Relaxed structures: Fd-3m ZnAl2O4(100) on Fd-3m ZnGa2O4(100)

1 cell of ZnAl2O4(100) on 1 of ZnGa2O4(100), with [011] along [011]; the film is strained by +3.2% and +3.2% in the plane and −3.1% along its normal. The learned potential PET-MAD placed the film on the substrate, for up to three pairs of terminations. DFT then relaxed up to 6 Å on each side of the interface, with the rest of the substrate held and the rest of the film rigid, and the same atoms of each slab alone.

The interface (18 Al, 18 Ga, 72 O and 18 Zn atoms), relaxed in r2SCAN+rVV10:
126
Lattice="5.8848 0 0 0 5.8848 0 0 0 50.4" pbc="T T F"
O 1.332 3.342 6.725
O 4.409 5.254 7.113
Ga 5.814 4.226 7.197
Zn 2.412 2.984 8.193
Ga 4.343 5.882 8.914
O 5.83 1.241 9.043
O 2.846 1.336 9.131
O 0.041 4.487 9.129
O 2.821 4.586 9.268
Ga 1.335 0.024 9.358
Zn 5.871 2.815 10.195
O 4.246 0.009 11.074
O 1.597 0.03 11.237
Ga 2.969 1.47 11.226
Ga 2.954 4.426 11.227
O 1.618 2.926 11.311
O 4.271 2.94 11.31
Zn 5.804 0 12.271
O 2.942 1.605 13.206
O 2.942 4.279 13.206
Ga 1.471 2.942 13.301
Ga 4.414 2.942 13.301
O 0 1.605 13.395
O 0 4.279 13.395
Zn 2.942 0 14.341
O 1.337 2.942 15.286
O 4.548 2.942 15.286
Ga 0 1.471 15.381
Ga 0 4.414 15.381
O 1.337 0 15.476
O 4.548 0 15.476
Zn 2.942 2.942 16.421
O 0 1.337 17.367
O 0 4.548 17.367
Ga 1.471 0 17.462
Ga 4.414 0 17.462
O 2.942 1.337 17.557
O 2.942 4.548 17.557
Zn 0 2.942 18.502
O 1.605 0 19.447
O 4.279 0 19.447
Ga 2.942 1.471 19.542
Ga 2.942 4.414 19.542
O 1.605 2.942 19.637
O 4.279 2.942 19.637
Zn 0.002 0 20.575
O 2.943 1.609 21.522
O 2.943 4.276 21.522
Ga 1.472 2.943 21.619
Ga 4.416 2.943 21.61
O 0 1.607 21.709
O 0 4.279 21.709
Zn 2.955 0 22.65
O 1.331 2.943 23.604
O 4.555 2.943 23.585
Ga 5.877 1.469 23.684
Ga 5.877 4.417 23.684
O 1.333 0.001 23.76
O 4.536 0 23.818
Zn 2.954 2.943 24.719
Ga 1.494 0.001 25.719
Al 4.423 0.001 25.723
O 5.856 1.294 25.655
O 5.856 4.592 25.655
O 3.006 1.312 25.816
O 3.006 4.574 25.816
Zn 0.026 2.943 26.722
O 4.253 0.001 27.617
O 1.719 0.001 27.669
Al 2.987 1.476 27.7
Al 2.985 4.411 27.7
O 1.699 2.943 27.764
O 4.255 2.944 27.779
Zn 0.027 0.001 28.672
O 2.98 1.67 29.578
Al 1.507 2.942 29.644
Al 4.449 2.945 29.649
O 2.979 4.216 29.577
O 0.032 1.667 29.72
O 0.037 4.22 29.72
Zn 2.976 0.001 30.618
O 1.317 2.928 31.519
O 4.64 2.959 31.517
Al 0.035 1.472 31.596
Al 0.035 4.414 31.597
O 4.639 0.017 31.676
O 1.315 5.871 31.676
Zn 2.979 2.943 32.573
O 0.051 1.28 33.471
O 0.019 4.604 33.471
Al 1.507 0.001 33.55
Al 4.45 0 33.55
O 2.994 1.281 33.629
O 2.962 4.604 33.629
Zn 0.035 2.942 34.527
O 1.697 0.016 35.424
O 4.259 5.871 35.425
Al 2.978 1.471 35.503
Al 2.977 4.414 35.502
O 4.258 2.928 35.582
O 1.697 2.959 35.582
Zn 0.036 0 36.479
O 2.962 1.662 37.377
O 2.993 4.223 37.377
O 0.02 1.661 37.535
Al 1.508 2.942 37.457
Al 4.45 2.943 37.456
O 0.051 4.223 37.535
Zn 2.898 0 38.432
O 1.31 2.934 39.346
O 4.64 2.928 39.33
O 4.64 0.03 39.364
Al 0.047 1.478 39.406
Al 0.041 4.416 39.406
O 1.274 0.005 39.542
Zn 2.969 2.792 40.386
Al 4.342 0.012 41.139
O 5.786 4.62 41.255
O 2.943 1.144 41.412
O 5.812 1.295 41.374
O 3.075 4.535 41.364
Al 1.43 0.006 41.548
Zn 5.367 2.978 42.318
Al 2.88 4.269 43.133
O 1.538 5.283 43.255
O 4.186 3.379 43.681

The strained slab of Fd-3m ZnAl2O4(100) alone (18 Al, 36 O and 9 Zn atoms), relaxed in r2SCAN+rVV10:
63
Lattice="5.8848 0 0 0 5.8848 0 0 0 32" pbc="T T F"
O 5.495 1.186 6.856
O 3.529 4.463 7.271
Al 4.57 5.781 7.377
Zn 0.012 2.362 8.219
Al 2.965 4.341 8.986
O 1.832 5.859 9.123
O 4.324 0.091 9.159
O 1.681 2.835 9.165
O 4.246 2.809 9.269
Al 2.967 1.367 9.39
Zn 0.181 5.877 10.144
O 2.974 4.182 10.982
Al 4.447 2.949 11.121
Al 1.502 2.953 11.123
O 0.048 1.665 11.199
O 2.953 1.664 11.163
O 0.044 4.216 11.183
Zn 2.979 5.808 12.098
O 1.317 2.93 12.995
O 4.64 2.96 12.993
Al 0.035 1.473 13.072
Al 0.036 4.415 13.073
O 4.64 0.018 13.152
O 1.316 5.872 13.152
Zn 2.979 2.944 14.049
O 0.051 1.282 14.947
O 0.02 4.606 14.947
Al 1.508 0.003 15.026
Al 4.45 0.001 15.026
O 2.994 1.282 15.104
O 2.963 4.605 15.105
Zn 0.036 2.943 16.003
O 1.698 0.018 16.9
O 4.26 5.872 16.901
Al 2.978 1.473 16.979
Al 2.978 4.416 16.978
O 4.258 2.93 17.058
O 1.698 2.96 17.058
Zn 0.037 0.002 17.955
O 2.962 1.663 18.853
Al 1.508 2.944 18.933
Al 4.45 2.945 18.932
O 2.994 4.224 18.853
O 0.02 1.663 19.011
O 0.052 4.224 19.011
Zn 2.899 0.001 19.908
O 4.64 0.031 20.84
O 1.311 2.936 20.821
O 4.641 2.929 20.806
Al 0.048 1.479 20.882
Al 0.042 4.418 20.882
O 1.275 0.006 21.018
Zn 2.97 2.793 21.861
Al 4.343 0.013 22.615
O 5.786 4.621 22.731
O 5.813 1.297 22.85
O 3.076 4.537 22.84
O 2.943 1.145 22.888
Al 1.43 0.008 23.023
Zn 5.368 2.979 23.794
Al 2.881 4.27 24.609
O 1.539 5.285 24.731
O 4.186 3.381 25.157

The interface (18 Al, 18 Ga, 72 O and 18 Zn atoms), relaxed in r2SCAN+rVV10:
126
Lattice="5.8848 0 0 0 5.8848 0 0 0 50.4" pbc="T T F"
O 1.43 2.676 6.808
O 4.224 3.878 6.828
Ga 5.842 3.439 7.171
Zn 2.922 2.997 7.864
O 0.058 4.543 8.917
O 5.827 1.24 8.966
O 2.95 1.308 9.09
Ga 4.431 5.833 9.114
Ga 1.42 0.058 9.169
O 2.896 4.616 9.172
Zn 0.006 2.873 10.095
O 1.605 0.027 11.102
Ga 2.963 1.48 11.127
Ga 2.927 4.418 11.145
O 4.273 5.873 11.074
O 1.61 2.937 11.224
O 4.279 2.945 11.221
Zn 5.872 0.001 12.21
O 2.942 1.605 13.122
O 2.942 4.279 13.122
Ga 1.471 2.942 13.217
Ga 4.414 2.942 13.217
O 0 1.605 13.312
O 0 4.279 13.312
Zn 2.942 0 14.257
O 1.337 2.942 15.202
O 4.548 2.942 15.202
Ga 0 1.471 15.297
Ga 0 4.414 15.297
O 1.337 0 15.392
O 4.548 0 15.392
Zn 2.942 2.942 16.337
O 0 1.337 17.283
O 0 4.548 17.283
Ga 1.471 0 17.378
Ga 4.414 0 17.378
O 2.942 1.337 17.473
O 2.942 4.548 17.473
Zn 0 2.942 18.418
O 1.605 0 19.363
O 4.279 0 19.363
Ga 2.942 1.471 19.458
Ga 2.942 4.414 19.458
O 1.605 2.942 19.553
O 4.279 2.942 19.553
Zn 0.002 0 20.491
O 2.943 1.609 21.438
O 2.943 4.276 21.438
Ga 1.472 2.943 21.535
Ga 4.416 2.943 21.526
O 0 1.607 21.625
O 0 4.279 21.625
Zn 2.955 0 22.566
O 1.331 2.943 23.52
O 4.555 2.943 23.501
Ga 5.877 1.469 23.6
Ga 5.877 4.417 23.6
O 1.333 0.001 23.676
O 4.536 0.001 23.734
Zn 2.954 2.943 24.635
Ga 1.494 0.001 25.635
Al 4.423 0.001 25.639
O 5.856 1.294 25.571
O 5.856 4.592 25.571
O 3.006 1.312 25.732
O 3.006 4.574 25.732
Zn 0.026 2.943 26.638
O 4.253 0.001 27.533
O 1.719 0.001 27.585
Al 2.987 1.476 27.616
Al 2.985 4.411 27.616
O 1.699 2.942 27.68
O 4.255 2.944 27.695
Zn 0.027 0.001 28.588
O 2.98 1.67 29.493
O 2.979 4.216 29.493
O 0.032 1.667 29.636
Al 1.507 2.941 29.56
Al 4.449 2.945 29.565
O 0.037 4.219 29.636
Zn 2.976 0.001 30.534
O 1.317 2.928 31.434
O 4.64 2.958 31.433
Al 0.035 1.472 31.512
Al 0.035 4.413 31.512
O 4.639 0.016 31.592
O 1.316 5.87 31.591
Zn 2.979 2.942 32.489
O 0.051 1.28 33.387
O 0.02 4.604 33.387
Al 1.507 0.001 33.466
Al 4.45 -0.001 33.466
O 2.994 1.28 33.544
O 2.962 4.603 33.544
Zn 0.035 2.941 34.442
O 1.697 0.016 35.339
O 4.259 5.87 35.341
Al 2.978 1.471 35.419
Al 2.977 4.414 35.418
O 4.258 2.928 35.498
O 1.697 2.959 35.498
Zn 0.036 0 36.395
O 2.962 1.661 37.293
O 2.993 4.222 37.293
Al 1.508 2.942 37.372
Al 4.45 2.943 37.372
O 0.02 1.661 37.45
O 0.051 4.223 37.45
Zn 2.898 -0.001 38.347
O 4.641 2.928 39.246
O 4.64 0.03 39.279
Al 0.048 1.477 39.322
O 1.31 2.934 39.261
Al 0.041 4.416 39.322
O 1.275 0.004 39.458
Zn 2.969 2.791 40.301
Al 4.342 0.012 41.054
O 5.786 4.619 41.17
O 2.943 1.143 41.327
O 5.812 1.295 41.29
O 3.075 4.535 41.279
Al 1.43 0.006 41.463
Zn 5.367 2.978 42.234
Al 2.88 4.268 43.049
O 1.538 5.283 43.171
O 4.186 3.379 43.597

The interface (18 Al, 18 Ga, 72 O and 18 Zn atoms), relaxed in r2SCAN+rVV10:
126
Lattice="5.8848 0 0 0 5.8848 0 0 0 50.4" pbc="T T F"
O 1.332 3.342 6.74
O 4.409 5.254 7.128
Ga 5.814 4.226 7.212
Zn 2.412 2.984 8.208
Ga 4.343 5.882 8.929
O 5.83 1.241 9.058
O 2.846 1.336 9.146
O 0.041 4.487 9.145
O 2.821 4.586 9.284
Ga 1.335 0.024 9.374
Zn 5.871 2.815 10.211
O 4.246 0.009 11.09
Ga 2.969 1.47 11.241
Ga 2.954 4.426 11.242
O 1.597 0.03 11.252
O 1.618 2.926 11.326
O 4.271 2.94 11.326
Zn 5.804 0 12.286
O 2.942 1.605 13.221
O 2.942 4.279 13.221
Ga 1.471 2.942 13.316
Ga 4.414 2.942 13.316
O 0 1.605 13.411
O 0 4.279 13.411
Zn 2.942 0 14.356
O 1.337 2.942 15.302
O 4.548 2.942 15.302
Ga 0 1.471 15.397
Ga 0 4.414 15.397
O 1.337 0 15.492
O 4.548 0 15.492
Zn 2.942 2.942 16.437
O 0 1.337 17.382
O 0 4.548 17.382
Ga 1.471 0 17.477
Ga 4.414 0 17.477
O 2.942 1.337 17.572
O 2.942 4.548 17.572
Zn 0 2.942 18.517
O 1.605 0 19.463
O 4.279 0 19.463
Ga 2.942 1.471 19.558
Ga 2.942 4.414 19.558
O 1.605 2.942 19.653
O 4.279 2.942 19.653
Zn 0.002 0 20.59
O 2.943 1.609 21.538
O 2.944 4.276 21.538
Ga 1.472 2.943 21.635
Ga 4.416 2.943 21.626
O 0 1.607 21.724
O 0 4.279 21.724
Zn 2.955 0 22.666
O 1.331 2.943 23.62
O 4.555 2.943 23.6
Ga 5.877 1.469 23.699
Ga 5.877 4.417 23.699
O 1.333 0.001 23.776
O 4.536 0.001 23.834
Zn 2.954 2.943 24.735
Ga 1.494 0.001 25.735
Al 4.423 0.001 25.738
O 5.856 1.294 25.671
O 5.856 4.592 25.671
O 3.006 1.312 25.831
O 3.006 4.574 25.832
Zn 0.026 2.943 26.737
O 4.253 0.001 27.633
O 1.719 0.001 27.685
Al 2.986 1.476 27.715
Al 2.985 4.411 27.715
O 1.699 2.943 27.78
O 4.255 2.944 27.795
Zn 0.027 0.001 28.688
O 2.98 1.67 29.593
O 2.979 4.216 29.593
O 0.032 1.667 29.736
Al 1.506 2.941 29.66
Al 4.449 2.945 29.665
O 0.037 4.22 29.736
Zn 2.976 0.001 30.634
O 1.317 2.928 31.535
O 4.64 2.958 31.533
Al 0.035 1.472 31.612
Al 0.035 4.413 31.613
O 4.639 0.016 31.692
O 1.315 5.871 31.692
Zn 2.979 2.943 32.589
O 0.051 1.28 33.487
O 0.019 4.604 33.487
Al 1.507 0.001 33.566
Al 4.45 0 33.566
O 2.994 1.28 33.644
O 2.962 4.603 33.645
Zn 0.035 2.941 34.543
O 1.697 0.016 35.44
O 4.259 5.87 35.441
Al 2.978 1.471 35.519
Al 2.977 4.414 35.518
O 4.258 2.928 35.598
O 1.697 2.959 35.598
Zn 0.036 0 36.495
O 2.962 1.661 37.393
O 2.993 4.222 37.393
Al 1.508 2.942 37.473
Al 4.45 2.943 37.472
O 0.02 1.661 37.551
O 0.051 4.223 37.551
Zn 2.987 0.001 38.412
O 1.317 0.009 39.439
Al 0.024 1.484 39.436
O 1.319 2.938 39.358
O 4.636 2.946 39.362
Al 0.05 4.406 39.434
O 4.652 5.858 39.449
Zn 2.967 2.834 40.402
Al 1.538 0.052 41.264
O 0.027 1.253 41.338
O 0.073 4.668 41.306
Al 4.452 5.874 41.288
O 3.025 1.144 41.382
O 2.938 4.607 41.592
Zn 0.063 2.992 42.673
Al 3.036 3.558 43.106
O 1.683 2.689 43.453
O 4.581 3.715 43.666

The strained slab of Fd-3m ZnAl2O4(100) alone (18 Al, 36 O and 9 Zn atoms), relaxed in r2SCAN+rVV10:
63
Lattice="5.8848 0 0 0 5.8848 0 0 0 32" pbc="T T F"
O 5.496 1.186 6.872
O 3.53 4.462 7.287
Al 4.571 5.781 7.393
Zn 0.012 2.362 8.235
Al 2.965 4.34 9.002
O 1.832 5.859 9.139
O 4.324 0.091 9.175
O 1.682 2.835 9.181
O 4.246 2.809 9.285
Al 2.967 1.367 9.406
Zn 0.182 5.877 10.159
O 2.974 4.181 10.998
Al 4.447 2.949 11.137
Al 1.503 2.953 11.139
O 0.049 1.665 11.215
O 2.953 1.664 11.179
O 0.044 4.216 11.199
Zn 2.979 5.808 12.114
O 1.317 2.929 13.011
O 4.64 2.96 13.009
Al 0.036 1.473 13.088
Al 0.036 4.415 13.089
O 4.64 0.018 13.168
O 1.316 5.872 13.168
Zn 2.979 2.944 14.065
Al 1.508 0.002 15.042
Al 4.451 0.001 15.042
O 0.051 1.281 14.963
O 0.02 4.605 14.963
O 2.995 1.282 15.12
O 2.963 4.605 15.12
Zn 0.036 2.943 16.018
O 1.698 0.017 16.915
O 4.26 5.872 16.917
Al 2.978 1.472 16.995
Al 2.978 4.416 16.994
O 4.259 2.93 17.074
O 1.698 2.96 17.074
Zn 0.037 0.002 17.971
O 2.963 1.663 18.869
Al 1.508 2.943 18.948
Al 4.45 2.945 18.948
O 2.994 4.224 18.869
O 0.021 1.662 19.027
O 0.052 4.224 19.026
Zn 2.988 0.002 19.888
O 1.319 2.939 20.834
O 4.637 2.947 20.838
O 1.318 0.01 20.915
Al 0.025 1.485 20.912
Al 0.05 4.407 20.91
O 4.653 5.859 20.924
Zn 2.967 2.835 21.878
Al 1.538 0.053 22.74
O 0.028 1.255 22.814
O 0.074 4.669 22.782
Al 4.453 5.876 22.763
O 3.026 1.145 22.858
O 2.939 4.608 23.068
Zn 0.064 2.993 24.149
Al 3.037 3.559 24.582
O 1.683 2.691 24.929
O 4.582 3.717 25.142
